Relaxed surfaces of Ag2HgSnTeSe3 (Cm)

Miller indices refer to the conventional cell with roughly a = 8.9 Å, b = 8.8 Å, c = 7.6 Å, beta = 125.1°. A slab's termination, or an adsorbate's site, needn't be the most stable one. Unless it was free, the lattice is the bulk crystal's, which may come from another functional.

A (001) slab (4 Ag, 2 Hg, 6 Se, 2 Sn and 2 Te atoms), relaxed in RPBE with the first 11 atoms held:
16
Lattice="6.3245 0 0 -0.0847 6.3239 0 0 0 27.1974" pbc="T T F"
Ag 1.44 1.566 7.224
Te 3.354 3.352 7.486
Se 5.881 6.227 7.693
Hg 1.454 4.805 9.218
Sn 4.72 1.583 9.275
Se 3.174 0.122 10.83
Se 6.16 3.148 10.83
Ag 1.583 1.724 12.349
Ag 4.537 4.718 12.349
Te -0.041 6.28 13.938
Se 3.046 3.235 14.079
Hg 4.701 1.573 15.7
Sn 1.551 4.695 15.665
Se 2.915 0.037 17.263
Se 0.225 3.078 17.265
Ag 4.697 4.727 17.54

A (001) slab with O added as an adsorbate (4 Ag, 2 Hg, 1 O, 6 Se, 2 Sn and 2 Te atoms), relaxed in RPBE with the first 11 atoms held:
17
Lattice="6.3245 0 0 -0.0847 6.3239 0 0 0 27.1974" pbc="T T F"
Ag 4.706 4.737 7.173
Se 2.932 0.054 7.457
Se 0.223 3.076 7.45
Sn 1.561 4.7 9.023
Hg 4.704 1.599 9.081
Se 3.046 3.235 10.619
Te -0.041 6.28 10.759
Ag 1.583 1.724 12.349
Ag 4.537 4.718 12.349
Se 3.174 0.122 13.867
Se 6.16 3.148 13.867
Sn 4.847 1.478 15.38
Hg 1.452 4.771 15.564
O 4.403 2.831 16.846
Se 5.797 6.115 17.031
Ag 1.124 1.626 17.693
Te 2.842 3.622 17.761

A (001) slab with O added as an adsorbate (4 Ag, 2 Hg, 1 O, 6 Se, 2 Sn and 2 Te atoms), relaxed in RPBE with the first 11 atoms held:
17
Lattice="6.3245 0 0 -0.0847 6.3239 0 0 0 27.1974" pbc="T T F"
Ag 1.44 1.566 7.224
Te 3.354 3.352 7.486
Se 5.881 6.227 7.693
Hg 1.454 4.805 9.218
Sn 4.72 1.583 9.275
Se 3.174 0.122 10.83
Se 6.16 3.148 10.83
Ag 1.583 1.724 12.349
Ag 4.537 4.718 12.349
Te -0.041 6.28 13.938
Se 3.046 3.235 14.079
O 0.202 5.042 15.469
Hg 4.846 1.672 15.604
Sn 1.905 4.226 16.213
Se 3.207 6.065 17.46
Se 0.467 2.546 17.606
Ag 5.032 4.355 17.618

A (001) slab with O added as an adsorbate (4 Ag, 2 Hg, 1 O, 6 Se, 2 Sn and 2 Te atoms), relaxed in RPBE with the first 11 atoms held:
17
Lattice="6.3245 0 0 -0.0847 6.3239 0 0 0 27.1974" pbc="T T F"
Ag 1.44 1.566 7.224
Te 3.354 3.352 7.486
Se 5.881 6.227 7.693
Hg 1.454 4.805 9.218
Sn 4.72 1.583 9.275
Se 3.174 0.122 10.83
Se 6.16 3.148 10.83
Ag 1.583 1.724 12.349
Ag 4.537 4.718 12.349
Te -0.041 6.28 13.938
Se 3.046 3.235 14.079
Hg 4.383 1.324 15.491
Sn 1.532 4.691 15.742
O 6.064 1.773 17.181
Se 2.883 0.018 17.34
Ag 4.809 4.882 17.712
Se 0.419 3.259 17.772

A (001) slab with CO added as an adsorbate (4 Ag, 1 C, 2 Hg, 1 O, 6 Se, 2 Sn and 2 Te atoms), relaxed in RPBE with the first 11 atoms held:
18
Lattice="6.3245 0 0 -0.0847 6.3239 0 0 0 27.1974" pbc="T T F"
Ag 4.706 4.737 7.173
Se 2.932 0.054 7.457
Se 0.223 3.076 7.45
Sn 1.561 4.7 9.023
Hg 4.704 1.599 9.081
Se 3.046 3.235 10.619
Te -0.041 6.28 10.759
Ag 1.583 1.724 12.349
Ag 4.537 4.718 12.349
Se 3.174 0.122 13.867
Se 6.16 3.148 13.867
Sn 4.727 1.574 15.392
Hg 1.482 4.773 15.529
Se 5.945 6.272 16.975
Te 3.322 3.279 17.207
Ag 1.433 1.523 18.092
C 1.661 1.039 20.237
O 2.246 0.372 20.963

A (001) slab with CO added as an adsorbate (4 Ag, 1 C, 2 Hg, 1 O, 6 Se, 2 Sn and 2 Te atoms), relaxed in RPBE with the first 11 atoms held:
18
Lattice="6.3245 0 0 -0.0847 6.3239 0 0 0 27.1974" pbc="T T F"
Ag 1.44 1.566 7.224
Te 3.354 3.352 7.486
Se 5.881 6.227 7.693
Hg 1.454 4.805 9.218
Sn 4.72 1.583 9.275
Se 3.174 0.122 10.83
Se 6.16 3.148 10.83
Ag 1.583 1.724 12.349
Ag 4.537 4.718 12.349
Te -0.041 6.28 13.938
Se 3.046 3.235 14.079
Hg 4.696 1.566 15.681
Sn 1.549 4.696 15.655
Se 2.951 0.014 17.236
Se 0.191 3.099 17.233
Ag 4.676 4.696 18.076
C 4.817 4.891 20.321
O 5.33 5.561 21.097

A (001) slab (4 Ag, 2 Hg, 6 Se, 2 Sn and 2 Te atoms), relaxed in RPBE with the first 11 atoms held:
16
Lattice="6.3245 0 0 -0.0847 6.3239 0 0 0 27.1974" pbc="T T F"
Ag 4.706 4.737 7.173
Se 2.932 0.054 7.457
Se 0.223 3.076 7.45
Sn 1.561 4.7 9.023
Hg 4.704 1.599 9.081
Se 3.046 3.235 10.619
Te -0.041 6.28 10.759
Ag 1.583 1.724 12.349
Ag 4.537 4.718 12.349
Se 3.174 0.122 13.867
Se 6.16 3.148 13.867
Sn 4.724 1.572 15.402
Hg 1.491 4.751 15.548
Se 5.887 6.218 16.994
Te 3.384 3.319 17.239
Ag 1.456 1.542 17.476

A (001) slab with N added as an adsorbate (4 Ag, 2 Hg, 1 N, 6 Se, 2 Sn and 2 Te atoms), relaxed in RPBE with the first 11 atoms held:
17
Lattice="6.3245 0 0 -0.0847 6.3239 0 0 0 27.1974" pbc="T T F"
Ag 1.44 1.566 7.224
Te 3.354 3.352 7.486
Se 5.881 6.227 7.693
Hg 1.454 4.805 9.218
Sn 4.72 1.583 9.275
Se 3.174 0.122 10.83
Se 6.16 3.148 10.83
Ag 1.583 1.724 12.349
Ag 4.537 4.718 12.349
Te -0.041 6.28 13.938
Se 3.046 3.235 14.079
Hg 4.434 1.325 15.594
Sn 1.521 4.632 15.711
N 1.164 3.081 17.065
Se 2.745 6.304 17.326
Ag 4.262 4.346 17.697
Se 5.978 2.529 17.839

A (001) slab with N added as an adsorbate (4 Ag, 2 Hg, 1 N, 6 Se, 2 Sn and 2 Te atoms), relaxed in RPBE with the first 11 atoms held:
17
Lattice="6.3245 0 0 -0.0847 6.3239 0 0 0 27.1974" pbc="T T F"
Ag 4.706 4.737 7.173
Se 2.932 0.054 7.457
Se 0.223 3.076 7.45
Sn 1.561 4.7 9.023
Hg 4.704 1.599 9.081
Se 3.046 3.235 10.619
Te -0.041 6.28 10.759
Ag 1.583 1.724 12.349
Ag 4.537 4.718 12.349
Se 3.174 0.122 13.867
Se 6.16 3.148 13.867
Sn 4.747 1.537 15.435
Hg 1.36 4.88 15.511
N 4.48 2.866 17.029
Se 6.134 0.086 17.077
Ag 0.496 2.595 17.622
Te 2.938 3.827 17.832

A (001) slab with N added as an adsorbate (4 Ag, 2 Hg, 1 N, 6 Se, 2 Sn and 2 Te atoms), relaxed in RPBE with the first 11 atoms held:
17
Lattice="6.3245 0 0 -0.0847 6.3239 0 0 0 27.1974" pbc="T T F"
Ag 4.706 4.737 7.173
Se 2.932 0.054 7.457
Se 0.223 3.076 7.45
Sn 1.561 4.7 9.023
Hg 4.704 1.599 9.081
Se 3.046 3.235 10.619
Te -0.041 6.28 10.759
Ag 1.583 1.724 12.349
Ag 4.537 4.718 12.349
Se 3.174 0.122 13.867
Se 6.16 3.148 13.867
Hg 1.425 4.762 15.405
Sn 4.765 1.506 15.492
Se 5.99 6.198 17.07
N 3.752 2.171 17.222
Ag 1.813 1.239 17.34
Te 2.936 3.966 17.676

A (001) slab with C added as an adsorbate (4 Ag, 1 C, 2 Hg, 6 Se, 2 Sn and 2 Te atoms), relaxed in RPBE with the first 11 atoms held:
17
Lattice="6.3245 0 0 -0.0847 6.3239 0 0 0 27.1974" pbc="T T F"
Ag 1.44 1.566 7.224
Te 3.354 3.352 7.486
Se 5.881 6.227 7.693
Hg 1.454 4.805 9.218
Sn 4.72 1.583 9.275
Se 3.174 0.122 10.83
Se 6.16 3.148 10.83
Ag 1.583 1.724 12.349
Ag 4.537 4.718 12.349
Te -0.041 6.28 13.938
Se 3.046 3.235 14.079
Sn 1.819 4.991 15.626
Ag 4.937 3.141 15.817
Hg 4.107 0.333 15.859
C 1.389 4.259 17.707
Se 6.253 3.146 17.979
Se 2.565 4.826 18.932

A (110) slab (12 Ag, 6 Hg, 18 Se, 6 Sn and 6 Te atoms), relaxed in r2SCAN+rVV10 with the first 22 atoms held:
48
Lattice="7.5274 0 0 -2.6094 11.1554 0 0 0 30.8889" pbc="T T F"
Se 4.84 4.581 11.807
Se -0.228 10.159 11.807
Hg 6.23 2.438 12.696
Hg 1.162 8.016 12.696
Te 1.357 2.955 13.31
Te 3.816 8.532 13.31
Ag 2.389 0.459 13.962
Ag 4.848 6.037 13.962
Se 4.84 1.197 14.657
Se -0.228 6.775 14.657
Sn 1.142 4.736 15.425
Sn 3.601 10.314 15.425
Se 3.534 5.299 16.094
Se -1.534 10.877 16.094
Ag 4.848 3.073 16.458
Ag -0.22 8.651 16.458
Se -0.228 3.632 17.303
Se 2.231 9.209 17.303
Hg 1.162 1.489 18.193
Hg 3.621 7.066 18.193
Te 3.816 2.005 18.806
Te -1.252 7.583 18.806
Te 6.363 4.174 7.511
Te 1.305 9.97 7.578
Hg -0.953 8.813 8.312
Se 2.563 2.29 8.942
Ag 1.902 7.781 8.994
Ag 0.008 2.314 9.088
Se 4.624 7.566 9.223
Sn 6.17 5.472 9.81
Sn 3.725 0.341 10.002
Se 6.2 0.671 10.598
Se 0.992 6.17 10.694
Ag 2.388 3.921 10.904
Ag 4.868 9.559 10.942
Ag -0.524 4.95 19.562
Ag 2.15 10.615 19.558
Se 2.088 5.836 20.043
Se 7.282 0.26 20.096
Sn 3.626 3.916 20.815
Sn -1.631 9.28 20.973
Ag -0.087 2.503 21.373
Ag 3.093 7.493 21.62
Se 0.911 9.558 21.649
Se 5.851 4.462 21.836
Hg 2.966 0.717 22.303
Se 2.163 2.996 22.77
Se 4.7 8.701 23.051

A (001) slab (6 Ag, 3 Hg, 9 Se, 3 Sn and 3 Te atoms), relaxed in r2SCAN+rVV10 with the first 14 atoms held:
24
Lattice="6.0957 0 0 -0.1231 6.0945 0 0 0 33.0351" pbc="T T F"
Se 2.969 3.064 11.674
Te -0.054 6.027 11.934
Ag 1.462 1.829 13.412
Ag 4.174 4.596 13.412
Se 2.962 0.194 14.866
Se 5.838 3.129 14.866
Sn 4.525 1.539 16.406
Hg 1.439 4.564 16.409
Se 6.006 0.088 17.886
Te 2.982 3.051 18.146
Ag 1.115 1.62 19.623
Ag 4.375 4.947 19.623
Se 2.779 0.153 21.078
Se 5.875 3.313 21.078
Ag 1.517 1.523 8.46
Se 5.945 3.327 8.613
Se 3.069 5.823 8.592
Hg 4.647 1.472 10.136
Sn 1.501 4.539 10.187
Sn 1.339 4.666 22.608
Hg 4.45 1.622 22.688
Se 3.056 3.534 24.131
Te 5.68 5.919 24.401
Ag 1.465 1.712 24.469

A (11-1) slab (12 Ag, 6 Hg, 18 Se, 6 Sn and 6 Te atoms), relaxed in r2SCAN+rVV10 with the first 22 atoms held:
48
Lattice="7.5365 0 0 -2.8237 11.2437 0 0 0 30.7397" pbc="T T F"
Se 3.635 1.83 11.863
Se -1.545 7.451 11.863
Hg 2.385 4.144 12.647
Hg 4.742 9.766 12.647
Se -0.135 3.362 13.237
Se 2.221 8.983 13.237
Ag 3.973 0.053 13.746
Ag -1.208 5.675 13.746
Te 3.788 5.23 14.778
Te -1.392 10.852 14.778
Sn -0.032 1.895 15.348
Sn 2.325 7.516 15.348
Se 5.075 1.218 15.859
Se -0.105 6.84 15.859
Ag 3.692 3.245 16.72
Ag -1.488 8.867 16.72
Se 1.16 3 17.309
Se 3.517 8.622 17.309
Hg -0.089 5.315 18.093
Hg 2.268 10.937 18.093
Se 4.927 4.532 18.683
Se -0.253 10.154 18.683
Se 2.163 2.349 7.768
Se 4.507 7.591 7.813
Hg -0.828 8.638 8.324
Te 5.911 4.02 8.82
Ag 4.025 9.701 9.11
Te 1.229 10.095 9.064
Ag 1.029 4.17 9.18
Sn 2.364 1.031 9.805
Sn 4.705 6.124 10.022
Se -0.002 0.298 10.643
Se 2.213 5.916 10.635
Ag 0.832 8.2 11.043
Ag 6.067 2.537 11.072
Ag 1.855 1.39 19.254
Ag 3.951 6.899 19.279
Te 6.659 0.799 20.098
Te 1.305 6.442 20.191
Sn 4.961 2.921 20.697
Sn -0.075 8.812 20.872
Se 4.887 8.399 21.304
Ag 1.025 4.084 21.53
Se 2.729 2.194 21.571
Ag 2.703 10.369 21.794
Hg 5.482 6.152 22.127
Se 6.215 3.889 22.771
Se 0.802 9.46 23.082

A (11-1) slab (16 Ag, 8 Hg, 24 Se, 8 Sn and 8 Te atoms), relaxed in r2SCAN+rVV10 with the first 22 atoms held:
64
Lattice="7.5365 0 0 -2.8237 11.2437 0 0 0 36.1862" pbc="T T F"
Te 3.788 5.23 14.778
Te -1.392 10.852 14.778
Sn -0.032 1.895 15.348
Sn 2.325 7.516 15.348
Se 5.075 1.218 15.859
Se -0.105 6.84 15.859
Ag 3.692 3.245 16.72
Ag -1.488 8.867 16.72
Se 1.16 3 17.309
Se 3.517 8.622 17.309
Hg -0.089 5.315 18.093
Hg 2.268 10.937 18.093
Se 4.927 4.532 18.683
Se -0.253 10.154 18.683
Ag 1.498 1.224 19.193
Ag 3.855 6.846 19.193
Te 6.494 0.779 20.224
Te 1.314 6.401 20.224
Sn 5.03 3.065 20.795
Sn -0.15 8.687 20.795
Se 2.601 2.389 21.306
Se 4.957 8.011 21.306
Se 2.132 2.343 7.841
Se 4.474 7.667 7.827
Hg -0.853 8.697 8.36
Te 5.888 4.002 8.693
Te 1.245 10.148 9.028
Ag 0.974 4.158 9.251
Ag 4.035 9.725 9.251
Sn 2.396 1.05 9.891
Sn 4.649 6.067 9.932
Se 2.212 5.869 10.703
Se 0.103 0.25 10.825
Ag 6.249 2.53 10.921
Ag 0.949 8.203 10.964
Se -1.479 7.377 11.7
Se 3.788 1.931 11.86
Hg 2.344 4.021 12.736
Hg 4.76 9.501 12.768
Se -0.189 3.379 13.241
Se 2.178 9.015 13.247
Ag 3.939 0.116 13.713
Ag -1.23 5.732 13.72
Ag 1.215 4.431 22.186
Ag 3.621 10.073 22.201
Se 6.22 4.117 22.8
Se 1.092 9.693 22.785
Hg 2.685 0.751 23.444
Hg 5.011 6.439 23.482
Se 0.149 0.153 24.143
Se 2.437 5.736 24.171
Ag 6.884 2.572 24.83
Ag 1.448 8.057 24.86
Te 4.15 1.953 25.51
Te -1.214 7.603 25.623
Sn 2.486 4.089 26.147
Sn 4.998 10 26.306
Se 2.429 9.606 26.792
Ag 6.091 5.253 26.992
Se 0.274 3.389 27.102
Ag 3.056 0.299 27.242
Hg 3.029 7.337 27.58
Se 3.745 5.062 28.218
Se -1.653 10.604 28.527

A (130) slab (8 Ag, 4 Hg, 12 Se, 4 Sn and 4 Te atoms), relaxed in r2SCAN+rVV10 with the first 13 atoms held:
32
Lattice="7.5274 0 0 -0.1503 11.5918 0 0 0 24.5113" pbc="T T F"
Ag 4.848 7.288 10.584
Se 7.299 8.267 10.846
Hg 6.23 3.52 11.176
Te 1.357 4.265 11.471
Ag 7.307 10.773 11.542
Se 2.381 0.074 12.022
Sn 1.142 6.837 12.489
Se 3.534 7.65 12.811
Ag 2.389 2.377 13.229
Se 4.84 3.356 13.491
Hg 3.621 10.201 13.821
Te 6.275 10.946 14.116
Ag 4.848 5.862 14.187
Se 1.11 5.799 7.313
Sn 6.752 4.07 7.703
Se 2.661 1.556 7.92
Ag 0.28 1.545 8.639
Te 3.908 9.176 8.633
Ag 2.395 4.022 8.825
Hg 1.571 7.786 8.907
Se 4.905 4.971 9.356
Sn 3.613 0.085 9.761
Se 6.014 0.921 10.27
Se -0.045 6.837 14.778
Sn 6.165 1.952 15.129
Ag 0.631 9.443 15.338
Se 1.005 2.757 15.535
Hg 1.967 5.502 15.76
Ag 2.195 0.584 15.912
Se 2.905 9.888 16.335
Te 4.306 5.018 17.035
Se 4.568 2.486 17.155

A (041) slab (12 Ag, 6 Hg, 18 Se, 6 Sn and 6 Te atoms), relaxed in r2SCAN+rVV10 with the first 18 atoms held:
48
Lattice="8.7073 0 0 -4.1495 13.1356 0 0 0 26.3568" pbc="T T F"
Se 2.272 2.1 11.086
Se 6.626 2.049 11.235
Sn -2.155 10.099 11.661
Hg 2.167 10.101 11.662
Se 4.479 11.499 12.142
Te 0.006 11.744 12.226
Ag 0.236 6.638 12.521
Ag 4.589 6.51 12.891
Se -1.98 7.975 13.104
Se 2.374 7.924 13.253
Hg 2.065 2.841 13.679
Sn 6.45 2.838 13.679
Se 4.377 4.238 14.159
Te -0.096 4.484 14.244
Ag 4.691 12.513 14.538
Ag 0.338 12.385 14.909
Se 6.626 0.714 15.122
Se 2.272 0.663 15.27
Se 1.646 2.986 7.253
Se 4.289 0.202 7.74
Te 0.037 0.998 7.861
Hg -2.173 12.219 8.425
Sn 2.229 12.181 8.639
Se 1.868 9.568 8.962
Se -2.063 9.623 9.113
Ag 4.257 8.794 9.229
Sn 1.821 4.091 9.554
Ag 0.038 7.976 9.825
Te 3.871 6.017 9.911
Se -0.271 5.488 10.09
Ag 4.442 0.659 10.337
Hg 5.918 4.371 10.391
Ag 0.207 0.485 10.638
Se -0.115 9.85 15.713
Sn 2.013 8.468 15.775
Te 4.249 10.17 15.981
Hg 6.091 8.199 16.371
Ag 4.643 5.205 16.642
Ag 0.152 5.064 16.963
Se 2.352 6.458 17.172
Hg 6.588 2.15 17.421
Sn 2.183 1.486 17.729
Ag -0.577 11.277 17.666
Se -1.984 6.285 17.764
Ag -3.479 11.338 18.105
Se 0.158 2.85 18.456
Te 4.283 3.103 18.509
Se -1.782 12.644 19.369

A (010) slab (6 Ag, 3 Hg, 9 Se, 3 Sn and 3 Te atoms), relaxed in r2SCAN+rVV10:
24
Lattice="7.5274 0 0 -2.6094 7.1854 0 0 0 27.0422" pbc="T T F"
Se 5.053 4.505 7.066
Ag 2.871 4.28 8.129
Te 6.451 0.827 8.799
Sn 6.091 3.625 9.129
Se 0.838 4.79 9.401
Hg 4.091 0.327 9.928
Ag 2.362 3.49 11.083
Se 4.858 4.296 11.315
Ag 4.512 6.934 11.262
Se 2.168 0.858 11.531
Sn 3.595 0.019 13.521
Se 6.067 0.753 13.521
Hg 6.193 3.529 13.521
Te 1.294 4.455 13.521
Se 2.168 0.858 15.511
Se 4.858 4.296 15.728
Ag 4.512 6.934 15.78
Ag 2.362 3.49 15.959
Hg 4.091 0.327 17.115
Se 0.838 4.79 17.641
Sn 6.091 3.625 17.913
Te 6.451 0.827 18.244
Ag 2.871 4.28 18.913
Se 5.053 4.505 19.977

A (010) slab (10 Ag, 5 Hg, 15 Se, 5 Sn and 5 Te atoms), relaxed in r2SCAN+rVV10:
40
Lattice="7.5274 0 0 -2.6094 7.1854 0 0 0 35.5753" pbc="T T F"
Se 5.071 4.644 7.066
Ag 2.887 4.392 8.13
Te 6.385 0.891 8.716
Sn 6.126 3.696 9.093
Se 0.866 4.837 9.451
Hg 4.083 0.448 9.985
Ag 2.396 3.448 11.055
Ag 4.546 6.977 11.127
Se 4.86 4.358 11.276
Se 2.184 0.858 11.635
Se 6.097 0.87 13.354
Hg -1.313 3.637 13.474
Te 1.337 4.485 13.498
Sn 3.678 0.051 13.622
Ag 4.766 7.032 15.394
Se 2.337 0.815 15.65
Se 4.872 4.416 15.71
Ag 2.429 3.42 15.797
Te 6.396 0.885 17.788
Sn 6.185 3.663 17.788
Se 1.081 4.471 17.788
Hg 1.161 7.171 17.788
Ag 2.429 3.42 19.778
Se 2.337 0.815 19.925
Se 4.872 4.416 19.865
Ag 4.766 7.032 20.181
Sn 3.678 0.051 21.953
Hg -1.313 3.637 22.102
Te 1.337 4.485 22.078
Se 6.097 0.87 22.221
Se 2.184 0.858 23.941
Se 4.86 4.358 24.299
Ag 4.546 6.977 24.448
Ag 2.396 3.448 24.521
Hg 4.083 0.448 25.59
Se 0.866 4.837 26.124
Sn 6.126 3.696 26.483
Te 6.385 0.891 26.859
Ag 2.887 4.392 27.445
Se 5.071 4.644 28.51

A (13-1) slab (8 Ag, 4 Hg, 12 Se, 4 Sn and 4 Te atoms), relaxed in r2SCAN+rVV10 with the first 12 atoms held:
32
Lattice="7.6445 0 0 0.0318 11.4384 0 0 0 24.6799" pbc="T T F"
Ag 7.561 0.82 10.261
Se 6.559 5.751 10.789
Hg 1.463 4.806 11.169
Se 0.058 9.845 11.357
Ag 2.486 9.122 11.944
Te 1.311 2.237 12.202
Sn 3.984 1.55 12.478
Se 2.596 6.622 12.823
Ag 5.024 5.694 12.9
Se 4.021 10.624 13.428
Hg 6.57 9.68 13.808
Se 5.133 3.281 13.997
Se 0.069 8.349 7.567
Se 1.047 0.638 7.848
Sn 0.429 3.12 8.274
Ag 1.727 6.67 8.332
Se 2.699 4.4 8.79
Hg 3.117 11.062 9.017
Te 3.781 8.456 9.466
Ag 5.263 3.926 9.568
Sn 6.561 8.158 9.738
Se 4.972 1.395 10.121
Ag 7.569 2.355 14.622
Te 6.638 7.016 14.719
Sn 1.657 6.261 15.202
Se 7.148 0.028 15.796
Ag 3.407 10.068 15.927
Hg 3.581 2.464 16.12
Se 1.431 3.908 16.256
Ag 4.73 7.498 16.414
Se 2.369 7.951 16.989
Te 5.05 0.419 17.218

A (51-1) slab (14 Ag, 7 Hg, 21 Se, 7 Sn and 7 Te atoms), relaxed in r2SCAN+rVV10 with the first 21 atoms held:
56
Lattice="11.3787 0 0 -5.1329 12.7835 0 0 0 25.3798" pbc="T T F"
Te -1.051 7.054 10.786
Se 6.365 8.185 11.011
Hg -4.275 10.786 11.044
Ag 2.919 12.046 11.093
Se 2.335 9.546 11.566
Sn 4.071 0.704 11.809
Se -1.696 10.993 11.834
Ag 0.166 2.22 11.959
Te 5.348 12.471 12.373
Se 6.518 0.819 12.598
Hg 7.257 3.42 12.63
Ag 3.072 4.68 12.68
Se 2.488 2.18 13.152
Se 9.836 3.627 13.42
Sn -0.908 6.121 13.395
Ag 6.565 7.638 13.546
Te 5.501 5.105 13.959
Se 1.538 6.236 14.184
Hg 2.278 8.838 14.217
Ag -1.907 10.098 14.266
Se -2.491 7.597 14.739
Te 3.45 9.16 7.666
Se 0.936 9.652 7.776
Sn 8.936 2.822 8.032
Ag 5.069 11.406 8.325
Se -3.895 10.764 8.382
Hg 0.735 12.151 8.562
Se 8.354 0.299 8.67
Ag 1.062 0.441 8.835
Te 3.846 1.199 9.034
Se -0.061 2.678 9.35
Ag 4.876 3.649 9.544
Se 7.373 3.791 9.94
Hg 0.672 5.06 10.004
Se 3.269 5.558 10.165
Ag 7.791 6.215 10.322
Sn 3.907 8.081 10.251
Ag 0.015 9.715 10.302
Se 4.871 9.117 14.946
Sn 5.568 11.655 15.035
Ag 6.818 0.216 15.21
Te 0.54 10.447 15.623
Ag 9.546 2.656 15.865
Se -3.438 11.569 15.885
Hg 2.365 1.427 15.993
Se 9.084 0.193 16.464
Sn 5.501 3.984 16.505
Se 4.957 1.52 16.628
Ag 1.56 5.567 16.786
Ag 4.098 7.534 16.763
Hg -2.175 6.114 17.009
Te 0.551 3.027 17.196
Se 7.867 4.009 17.528
Sn 1.611 8.752 17.693
Se 3.931 5.352 17.976
Se -0.124 6.966 18.333

A (041) slab (24 Ag, 12 Hg, 36 Se, 12 Sn and 12 Te atoms), relaxed in r2SCAN+rVV10 with the first 36 atoms held:
96
Lattice="13.7755 0 0 5.2457 16.6057 0 0 0 26.5057" pbc="T T F"
Se 3.941 5.504 11.086
Se 6.564 13.807 11.086
Se 2.581 1.368 11.235
Se 5.204 9.671 11.235
Hg 11.602 3.194 11.662
Sn 12.902 7.316 11.661
Hg 14.225 11.497 11.662
Sn 15.524 15.618 11.661
Se 12.238 0.568 12.142
Se 14.861 8.871 12.142
Te 13.82 4.76 12.226
Te 16.443 13.063 12.226
Ag 8.881 6.079 12.521
Ag 11.504 14.381 12.521
Ag 7.448 1.966 12.891
Ag 10.071 10.268 12.891
Se 10.824 7.788 13.104
Se 13.447 16.091 13.104
Se 9.463 3.652 13.253
Se 12.086 11.955 13.253
Sn 3.386 1.297 13.679
Hg 4.71 5.478 13.679
Sn 6.009 9.6 13.679
Hg 7.332 13.781 13.679
Se 5.345 2.852 14.159
Te 6.927 7.044 14.244
Se 7.968 11.155 14.159
Te 9.55 15.347 14.244
Ag 13.141 0.06 14.538
Ag 15.764 8.363 14.538
Ag 14.331 4.25 14.909
Ag 16.954 12.553 14.909
Se 1.308 1.77 15.122
Se 3.931 10.073 15.122
Se 2.571 5.937 15.27
Se 5.194 14.239 15.27
Sn 15.602 11.159 7.212
Se 7.608 14.102 7.275
Se 1.495 4.257 7.79
Se 4.114 12.306 7.857
Te 6.179 16.244 7.887
Te 3 8.621 7.967
Hg 14.822 6.79 8.308
Hg 17.585 14.824 8.39
Sn 13.596 2.508 8.646
Se 11.18 3.536 8.981
Se 13.752 11.769 9.067
Se 15.085 15.712 9.123
Sn 5.745 5.244 9.163
Se 12.269 7.337 9.166
Ag 12.114 9.855 9.164
Ag 9.466 1.646 9.295
Ag 12.928 14.168 9.408
Sn 8.585 13.578 9.569
Ag 10.12 5.801 9.658
Te 9.696 11.014 9.974
Te 7.113 2.786 10.128
Se 10.652 15.06 10.072
Se 7.821 6.671 10.16
Hg 5.025 1.128 10.349
Hg 7.646 9.298 10.313
Ag 1.948 3.864 10.364
Ag 4.534 12.119 10.406
Ag 3.107 7.962 10.663
Ag 5.667 16.269 10.654
Sn 10.194 3.626 15.738
Se 14.628 13.592 15.718
Hg 11.13 7.975 15.836
Sn 12.653 11.976 15.781
Hg 13.768 16.315 15.871
Se 12.113 5.294 15.999
Te 13.59 9.343 16.001
Te 11.035 0.982 16.145
Ag 6.275 2.286 16.557
Ag 8.752 10.825 16.693
Ag 7.524 6.533 16.909
Ag 10.037 14.959 16.967
Se 8.171 4.051 17.162
Se 10.72 12.467 17.283
Se 9.235 8.39 17.411
Hg 5.282 9.635 17.406
Ag 16.168 13.865 17.607
Se 11.948 16.585 17.577
Sn 3.484 5.681 17.686
Sn 6.035 14.117 17.722
Hg 1.995 1.606 17.886
Ag 13.668 4.86 17.946
Ag 14.322 7.843 18.011
Ag 12.437 0.404 18.418
Te 4.318 3.122 18.366
Se 5.402 7.223 18.385
Se 7.941 15.647 18.382
Te 6.814 11.577 18.57
Se 13.624 2.512 18.997
Se 17.826 14.619 19.258
Se 15.405 6.11 19.389
